Relaxed structures: 4H SiC(10-10) on P42/mnm SnO2(110)

2 cells of SiC(10-10) on 3 of SnO2(110), with [1-210] along [001]; the film is strained by +4.3% and +0.2% in the plane and −0.9% along its normal. The learned potential PET-MAD placed the film on the substrate, for up to three pairs of terminations. DFT then relaxed up to 6 Å on each side of the interface, with the rest of the substrate held and the rest of the film rigid, and the same atoms of each slab alone.

The interface (56 C, 72 O, 56 Si and 36 Sn atoms), relaxed in r2SCAN+rVV10:
220
Lattice="3.2048 0 0 0 20.1608 0 0 0 51.2" pbc="T T F"
O 3.204 0 6.875
O 3.204 6.721 6.875
O 3.204 13.441 6.875
O 1.602 2.111 8.048
O 1.602 4.6 8.046
Sn 1.602 6.716 8.04
O 1.602 8.831 8.048
O 1.602 11.32 8.046
Sn 1.602 13.437 8.04
O 1.602 15.552 8.048
O 1.602 18.04 8.046
Sn 1.602 20.157 8.04
Sn 3.204 3.356 8.311
Sn 3.204 10.076 8.311
Sn 3.204 16.796 8.311
O 0.001 6.716 9.488
O 0.001 13.437 9.488
O 0.001 20.157 9.488
O 3.204 3.359 10.304
O 3.204 10.08 10.304
O 3.204 16.8 10.304
Sn 0 6.718 11.535
Sn 0 13.438 11.535
Sn 0 20.158 11.535
O 1.603 1.313 11.581
Sn 1.602 3.358 11.624
O 1.602 5.403 11.582
O 1.603 8.033 11.581
Sn 1.602 10.078 11.624
O 1.602 12.123 11.582
O 1.603 14.753 11.581
Sn 1.602 16.798 11.624
O 1.602 18.843 11.582
O 0 3.36 12.88
O 0 10.08 12.88
O 0 16.801 12.88
O 0 0 13.628
O 0 6.72 13.628
O 0 13.441 13.628
Sn 1.602 0 14.934
O 1.602 2.054 14.934
Sn 0 3.36 14.934
O 1.602 4.666 14.934
Sn 1.602 6.72 14.934
O 1.602 8.774 14.934
Sn 0 10.08 14.934
O 1.602 11.386 14.934
Sn 1.602 13.441 14.934
O 1.602 15.495 14.934
Sn 0 16.801 14.934
O 1.602 18.107 14.934
O 0 0 16.241
O 0 6.72 16.241
O 0 13.441 16.241
O 0 3.36 16.988
O 0 10.08 16.988
O 0 16.801 16.988
Sn 0 0 18.295
O 1.602 1.306 18.295
Sn 1.602 3.36 18.295
O 1.602 5.414 18.295
Sn 0 6.72 18.295
O 1.602 8.026 18.295
Sn 1.602 10.08 18.295
O 1.602 12.134 18.295
Sn 0 13.441 18.295
O 1.602 14.747 18.295
Sn 1.602 16.801 18.295
O 1.602 18.855 18.295
O 0 3.36 19.601
O 0 10.08 19.601
O 0 16.801 19.601
O 0 0 20.349
O 0 6.72 20.349
O 0 13.441 20.349
O 1.586 2.053 21.627
Sn 3.185 3.344 21.588
Sn 0.018 10.084 21.626
O 1.62 11.366 21.648
Sn 1.608 13.433 21.638
Sn 0.024 16.81 21.634
Sn 1.613 0.008 21.687
Sn 1.602 6.723 21.704
O 1.619 8.783 21.716
O 1.623 15.505 21.663
O 1.627 18.129 21.675
O 1.583 4.637 21.757
O 0.009 13.304 22.932
O 3.204 6.71 23
O 0.031 0.14 23.108
O 3.124 3.132 23.655
O 0.055 10.13 23.725
O 0.075 16.973 23.704
O 1.661 14.911 24.509
Sn 1.501 3.51 24.801
O 1.572 5.471 24.851
O 1.627 7.922 24.876
Sn 1.662 9.879 24.937
Sn 1.688 16.823 24.933
O 1.685 18.818 24.913
Sn 0.044 13.668 24.982
Sn 0.005 6.718 25.166
Sn 0.086 20.017 25.184
O 1.774 11.694 25.664
O 1.607 1.738 25.824
O 3.042 3.869 26.145
O 0.096 9.412 26.313
O 0.141 16.841 26.423
Si 1.817 12.149 27.269
C 1.851 13.952 27.32
Si 1.67 2.099 27.491
Si 3.071 4.632 27.65
C 0.076 6.475 27.603
C 0.204 16.474 27.895
Si 0.158 19.71 27.905
Si 0.168 9.657 27.952
Si 0.244 14.57 28.009
C 0.1 1.37 28.136
C 0.218 11.495 28.052
C 1.406 3.853 28.228
Si 1.737 7.062 28.538
C 1.771 8.96 28.713
Si 1.817 17.121 28.741
C 1.783 19.012 28.695
C 0.628 3.792 29.752
Si 0.263 12.117 29.798
C 0.279 14.011 29.82
Si 0.3 1.94 29.875
C 1.909 6.417 30.429
Si 1.854 9.556 30.539
C 1.87 16.509 30.543
Si 1.873 19.601 30.549
Si 2.087 4.539 30.572
C 1.872 11.454 30.61
Si 1.885 14.614 30.619
C 1.899 1.314 30.652
Si 0.305 7.037 31.364
C 0.271 8.937 31.399
Si 0.279 17.114 31.424
C 0.277 19.005 31.401
Si 1.918 2.008 32.362
C 1.918 3.912 32.379
Si 1.918 12.089 32.362
C 1.918 13.992 32.379
C 0.317 1.383 33.22
Si 0.316 4.526 33.237
C 0.317 6.424 33.218
Si 0.316 9.566 33.202
C 0.317 11.464 33.22
Si 0.316 14.607 33.237
C 0.317 16.504 33.218
Si 0.316 19.646 33.202
Si 1.919 7.049 34.076
C 1.92 8.952 34.06
Si 1.919 17.129 34.076
C 1.92 19.032 34.06
Si 0.316 2.008 35.001
C 0.316 3.912 35.018
Si 0.316 12.089 35.001
C 0.316 13.992 35.018
Si 1.919 9.566 35.841
Si 1.919 19.646 35.841
C 1.92 1.383 35.858
Si 1.918 4.526 35.875
C 1.919 6.424 35.857
C 1.92 11.464 35.858
Si 1.918 14.607 35.875
C 1.919 16.504 35.857
Si 0.316 7.049 36.715
C 0.317 8.952 36.698
Si 0.316 17.129 36.715
C 0.317 19.032 36.698
Si 1.918 2.008 37.639
Si 1.918 12.089 37.639
C 1.918 3.912 37.656
C 1.918 13.992 37.656
C 0.317 1.383 38.497
Si 0.316 4.526 38.514
C 0.317 6.424 38.495
Si 0.316 9.566 38.479
C 0.317 11.464 38.497
Si 0.316 14.607 38.514
C 0.317 16.504 38.495
Si 0.316 19.646 38.479
C 1.92 8.952 39.337
C 1.92 19.032 39.337
Si 1.919 7.049 39.353
Si 1.919 17.129 39.353
Si 0.316 1.977 40.288
C 0.315 3.902 40.302
Si 0.316 12.058 40.288
C 0.315 13.983 40.302
C 1.919 1.383 41.12
Si 1.917 4.512 41.114
Si 1.919 9.568 41.126
C 1.919 11.463 41.12
Si 1.917 14.593 41.114
Si 1.919 19.648 41.126
C 1.919 6.401 41.164
C 1.919 16.481 41.164
Si 0.316 7.093 41.956
C 0.318 8.945 41.956
Si 0.316 17.174 41.956
C 0.318 19.025 41.956
C 1.916 3.874 42.937
C 1.916 13.954 42.937
Si 1.917 1.933 42.983
Si 1.917 12.013 42.983
Si 0.313 4.497 43.613
Si 0.313 14.577 43.613
C 0.315 1.353 43.654
C 0.315 11.433 43.654
C 0.314 6.312 43.894
Si 0.316 9.626 43.852
C 0.314 16.393 43.894
Si 0.316 19.707 43.852
Si 1.915 7.156 44.415
C 1.92 8.87 44.421
Si 1.915 17.236 44.415
C 1.92 18.951 44.421

The strained slab of 4H SiC(10-10) alone (56 C and 56 Si atoms), relaxed in r2SCAN+rVV10:
112
Lattice="3.2048 0 0 0 20.1608 0 0 0 30.24" pbc="T T F"
Si 2.056 2.099 6.535
C 2.056 3.824 6.526
Si 2.053 12.18 6.534
C 2.053 13.905 6.525
C 0.454 1.254 7.082
Si 0.454 4.591 7.114
C 0.451 11.335 7.082
Si 0.451 14.671 7.113
C 0.453 6.441 7.272
Si 0.452 9.481 7.333
C 0.451 16.521 7.271
Si 0.453 19.561 7.332
Si 2.055 6.99 8.008
Si 2.053 17.07 8.007
C 2.054 8.905 8.061
C 2.055 18.985 8.06
Si 0.453 2.039 8.98
C 0.452 3.915 8.989
Si 0.452 12.122 8.98
C 0.452 13.998 8.989
C 2.055 1.372 9.816
Si 2.054 4.53 9.845
C 2.054 11.453 9.815
Si 2.054 14.612 9.845
C 2.054 6.423 9.852
Si 2.055 9.563 9.858
C 2.054 16.504 9.851
Si 2.055 19.643 9.856
Si 0.452 7.023 10.689
C 0.452 8.942 10.684
Si 0.452 17.104 10.69
C 0.453 19.023 10.684
Si 2.054 2.008 11.625
C 2.054 3.912 11.642
Si 2.054 12.089 11.625
C 2.054 13.992 11.642
C 0.453 1.383 12.482
Si 0.451 4.526 12.499
C 0.453 6.424 12.481
Si 0.452 9.566 12.465
C 0.453 11.463 12.482
Si 0.451 14.607 12.499
C 0.453 16.504 12.481
Si 0.452 19.646 12.465
Si 2.055 7.048 13.339
C 2.055 8.952 13.322
Si 2.055 17.129 13.339
C 2.055 19.032 13.322
Si 0.451 2.008 14.263
C 0.452 3.912 14.28
Si 0.451 12.089 14.263
C 0.452 13.992 14.28
C 2.055 1.383 15.121
Si 2.054 4.526 15.138
C 2.055 6.424 15.12
Si 2.054 9.566 15.104
C 2.055 11.463 15.121
Si 2.054 14.607 15.138
C 2.055 16.504 15.12
Si 2.054 19.646 15.104
Si 0.452 7.048 15.977
C 0.453 8.952 15.961
Si 0.452 17.129 15.977
C 0.453 19.032 15.961
Si 2.054 2.008 16.902
C 2.054 3.912 16.919
Si 2.054 12.089 16.902
C 2.054 13.992 16.919
Si 0.452 9.566 17.742
Si 0.452 19.646 17.742
C 0.453 1.383 17.759
Si 0.451 4.526 17.777
C 0.453 6.424 17.758
C 0.453 11.463 17.759
Si 0.451 14.607 17.777
C 0.453 16.504 17.758
Si 2.055 7.048 18.616
C 2.055 8.952 18.599
Si 2.055 17.129 18.616
C 2.055 19.032 18.599
Si 0.452 1.977 19.551
C 0.451 3.902 19.565
Si 0.452 12.058 19.551
C 0.451 13.983 19.565
C 2.055 1.383 20.382
Si 2.053 4.512 20.377
C 2.055 6.401 20.427
Si 2.055 9.568 20.389
C 2.055 11.463 20.382
Si 2.053 14.592 20.377
C 2.055 16.481 20.427
Si 2.055 19.648 20.389
Si 0.452 7.093 21.219
C 0.453 8.945 21.219
Si 0.452 17.174 21.219
C 0.453 19.025 21.219
Si 2.053 1.933 22.246
C 2.052 3.874 22.199
Si 2.053 12.013 22.246
C 2.052 13.954 22.199
C 0.451 1.353 22.917
Si 0.449 4.497 22.876
C 0.451 11.433 22.917
Si 0.449 14.577 22.876
Si 0.452 9.626 23.114
Si 0.452 19.707 23.114
C 0.45 6.312 23.157
C 0.45 16.393 23.157
Si 2.051 7.155 23.678
C 2.056 8.87 23.684
Si 2.051 17.236 23.678
C 2.056 18.951 23.684
